Relaxed surfaces of PtNi2 (C2/c)

Miller indices refer to the conventional cell with roughly a = 4.5 Å, b = 7.8 Å, c = 4.5 Å, beta = 110.0°. A slab's termination, or an adsorbate's site, needn't be the most stable one. Unless it was free, the lattice is the bulk crystal's, which may come from another functional.

A (001) slab (12 Ni and 6 Pt atoms, net moment 12.8 μB), relaxed in r2SCAN:
18
Lattice="4.4695 0 0 2.2347 3.8807 0 0 0 24.8721" pbc="T T F"
Pt 0.432 0.684 7.104
Ni 2.657 1.93 7.147
Ni 4.853 3.241 7.141
Ni 1.846 0.614 9.245
Ni 4.076 1.93 9.239
Pt 1.84 3.165 9.242
Pt 3.306 0.707 11.365
Ni 5.547 1.94 11.369
Ni 3.305 3.248 11.377
Ni 4.792 0.632 13.495
Ni 2.551 1.941 13.503
Pt 4.792 3.173 13.507
Pt 1.788 0.716 15.631
Ni 4.021 1.951 15.633
Ni 6.251 3.267 15.627
Ni 3.244 0.64 17.731
Ni 5.441 1.951 17.725
Pt 3.196 3.196 17.768

A (001) slab with O added as an adsorbate (36 Ni, 1 O and 18 Pt atoms, net moment 38.6 μB), relaxed in r2SCAN with the first 27 atoms held:
55
Lattice="6.7042 3.8807 0 -6.7042 3.8807 0 0 0 24.8721" pbc="T T F"
Pt 0.432 0.684 5.854
Ni -1.812 1.93 5.897
Ni 2.657 1.93 5.897
Ni -4.086 3.241 5.891
Ni 0.384 3.241 5.891
Ni 4.853 3.241 5.891
Pt -1.803 4.565 5.854
Pt 2.666 4.565 5.854
Ni 0.422 5.81 5.897
Ni -0.393 1.93 7.989
Pt -2.629 3.165 7.992
Pt 1.84 3.165 7.992
Ni -4.858 4.494 7.995
Ni -0.388 4.494 7.995
Ni 4.081 4.494 7.995
Ni -2.628 5.81 7.989
Ni 1.842 5.81 7.989
Pt -0.394 7.045 7.992
Pt -1.164 0.707 10.115
Ni 1.077 1.94 10.119
Ni -1.164 3.248 10.127
Ni 3.305 3.248 10.127
Pt -3.399 4.588 10.115
Pt 1.071 4.588 10.115
Ni -1.157 5.82 10.119
Ni 3.312 5.82 10.119
Ni 1.071 7.129 10.127
Ni 0.319 0.621 12.239
Pt 4.793 3.171 12.248
Ni -1.911 4.503 12.237
Ni -1.916 1.931 12.257
Ni 2.547 1.933 12.251
Pt -4.155 3.17 12.25
Pt 0.319 3.165 12.269
Ni 2.551 4.508 12.252
Ni 0.314 5.815 12.259
Ni -0.455 1.944 14.395
Ni 1.791 3.248 14.374
Ni -2.671 3.257 14.376
Pt -4.898 4.586 14.382
Pt -0.467 4.589 14.384
Pt 4.025 4.59 14.369
Ni -2.679 5.807 14.37
Ni 1.78 5.817 14.375
Ni -0.458 7.125 14.385
Ni 5.497 4.482 16.45
Ni 0.991 1.912 16.463
Pt 3.191 3.227 16.508
Ni -3.493 4.53 16.522
Ni 1.044 4.506 16.466
Ni -1.235 5.834 16.536
Ni 3.194 5.783 16.471
Pt 0.99 7.051 16.501
Pt -1.206 3.092 16.588
O -2.062 4.617 17.644

A (001) slab with O added as an adsorbate (36 Ni, 1 O and 18 Pt atoms, net moment 38.9 μB), relaxed in r2SCAN with the first 27 atoms held:
55
Lattice="6.7042 3.8807 0 -6.7042 3.8807 0 0 0 24.8721" pbc="T T F"
Pt 0.432 0.684 5.854
Ni -1.812 1.93 5.897
Ni 2.657 1.93 5.897
Ni -4.086 3.241 5.891
Ni 0.384 3.241 5.891
Ni 4.853 3.241 5.891
Pt -1.803 4.565 5.854
Pt 2.666 4.565 5.854
Ni 0.422 5.81 5.897
Ni -0.393 1.93 7.989
Pt -2.629 3.165 7.992
Pt 1.84 3.165 7.992
Ni -4.858 4.494 7.995
Ni -0.388 4.494 7.995
Ni 4.081 4.494 7.995
Ni -2.628 5.81 7.989
Ni 1.842 5.81 7.989
Pt -0.394 7.045 7.992
Pt -1.164 0.707 10.115
Ni 1.077 1.94 10.119
Ni -1.164 3.248 10.127
Ni 3.305 3.248 10.127
Pt -3.399 4.588 10.115
Pt 1.071 4.588 10.115
Ni -1.157 5.82 10.119
Ni 3.312 5.82 10.119
Ni 1.071 7.129 10.127
Pt -4.156 3.172 12.247
Ni 2.556 4.508 12.242
Ni 0.322 0.627 12.253
Ni -1.919 1.933 12.258
Ni 2.555 1.933 12.253
Pt 0.317 3.166 12.253
Pt 4.792 3.173 12.26
Ni -1.912 4.511 12.251
Ni 0.312 5.813 12.253
Ni -0.452 1.936 14.385
Ni 1.795 3.246 14.35
Ni -2.671 3.257 14.355
Pt -4.898 4.582 14.391
Pt -0.437 4.566 14.391
Pt 4.004 4.602 14.389
Ni -2.681 5.804 14.381
Ni 1.786 5.815 14.368
Ni -0.439 7.129 14.355
Ni 0.975 1.918 16.469
Pt 3.202 3.153 16.501
Ni 1.019 4.481 16.475
Ni 5.485 4.463 16.458
Ni -1.27 5.827 16.459
Pt 0.927 7.035 16.49
Pt -1.196 3.191 16.577
Ni -3.506 4.489 16.581
Ni 3.201 5.745 16.571
O -2.903 3.168 17.712
